Relaxed surfaces of MoNbSi3Ge (P4mm)

Miller indices refer to the conventional cell with roughly a = 3.3 Å, c = 8.2 Å. A slab's termination, or an adsorbate's site, needn't be the most stable one. Unless it was free, the lattice is the bulk crystal's, which may come from another functional.

A (001) slab (2 Ge, 2 Mo, 2 Nb and 6 Si atoms), relaxed in r2SCAN with the first 4 atoms held:
12
Lattice="3.2585 0 0 0 3.2585 0 0 0 29.599" pbc="T T F"
Nb 1.629 1.629 12.664
Ge 0 0 14.089
Si 1.629 1.629 15.51
Mo 0 0 16.788
Si 1.629 1.629 7.532
Mo 0 0 8.689
Si 1.629 1.629 10.002
Si 0 0 11.277
Si 1.629 1.629 18.086
Si 0 0 19.396
Nb 1.629 1.629 20.76
Ge 0 0 22.064

A (110) slab (5 Ge, 5 Mo, 5 Nb and 15 Si atoms), relaxed in r2SCAN:
30
Lattice="4.6082 0 0 0 8.1203 0 0 0 23.9964" pbc="T T F"
Ge 2.304 5.388 7.192
Nb 0 3.941 7.345
Si 0 6.932 7.432
Si 0 1.271 7.523
Si 2.304 2.543 7.464
Mo 2.304 0.013 7.574
Ge 0 5.397 9.614
Si 2.304 1.294 9.731
Si 0 2.638 9.67
Nb 2.304 4.016 9.651
Si 2.304 6.815 9.684
Mo 0 8.118 9.764
Si 0 1.318 11.998
Si 2.304 2.636 11.998
Nb 0 4.003 11.998
Ge 2.304 5.403 11.998
Si 0 6.805 11.998
Mo 2.304 8.116 11.998
Mo 0 8.118 14.232
Si 2.304 1.294 14.265
Si 0 2.638 14.327
Nb 2.304 4.016 14.345
Si 2.304 6.815 14.312
Ge 0 5.397 14.382
Mo 2.304 0.013 16.422
Si 0 1.271 16.473
Si 2.304 2.543 16.532
Si 0 6.932 16.564
Nb 0 3.941 16.652
Ge 2.304 5.388 16.804

A (101) slab (5 Ge, 5 Mo, 5 Nb and 15 Si atoms), relaxed in r2SCAN with the first 10 atoms held:
30
Lattice="3.2585 0 0 0 8.7497 0 0 0 28.9408" pbc="T T F"
Si 0 8.743 12.416
Si 1.629 4.523 12.479
Si 1.629 6.915 13.438
Ge 0 2.597 13.461
Nb 1.629 0.668 14.443
Mo 0 5.102 14.466
Si 0 7.529 15.44
Si 1.629 3.31 15.503
Ge 0 1.384 16.485
Si 1.629 5.701 16.462
Ge 0 5.064 7.474
Si 1.629 0.469 7.629
Nb 1.629 3.065 8.383
Mo 0 7.481 8.531
Si 0 1.231 9.356
Si 1.629 5.721 9.405
Ge 0 3.828 10.418
Si 1.629 8.129 10.41
Nb 1.629 1.889 11.415
Mo 0 6.311 11.456
Mo 0 3.893 17.466
Nb 1.629 8.197 17.487
Si 1.629 2.089 18.527
Si 0 6.292 18.486
Si 1.629 4.487 19.494
Ge 0 0.155 19.583
Mo 0 2.729 20.391
Nb 1.629 7.029 20.514
Si 0 5.122 21.258
Si 1.629 0.986 21.371

A (102) slab (5 Ge, 5 Mo, 5 Nb and 15 Si atoms), relaxed in r2SCAN with the first 11 atoms held:
30
Lattice="3.2585 0 0 0 10.412 0 0 0 27.0394" pbc="T T F"
Ge 0 2.183 11.241
Nb 1.629 0.052 11.619
Si 0 8.367 12.026
Si 1.629 6.321 12.473
Mo 0 4.288 12.93
Si 1.629 2.272 13.401
Ge 0 0.143 13.782
Nb 1.629 8.424 14.161
Si 0 6.327 14.567
Si 1.629 4.281 15.014
Mo 0 2.248 15.471
Si 1.629 10.236 7.558
Mo 0 8.338 7.983
Si 1.629 6.385 8.352
Ge 0 4.215 8.717
Nb 1.629 2.074 9.058
Si 0 0.014 9.449
Si 1.629 8.373 9.95
Mo 0 6.297 10.39
Si 1.629 4.314 10.832
Si 1.629 0.22 15.948
Ge 0 8.488 16.316
Nb 1.629 6.376 16.781
Si 0 4.256 17.135
Si 1.629 2.207 17.587
Mo 0 0.231 17.93
Si 1.629 8.681 18.349
Ge 0 6.399 18.96
Nb 1.629 4.279 19.225
Si 0 2.251 19.472
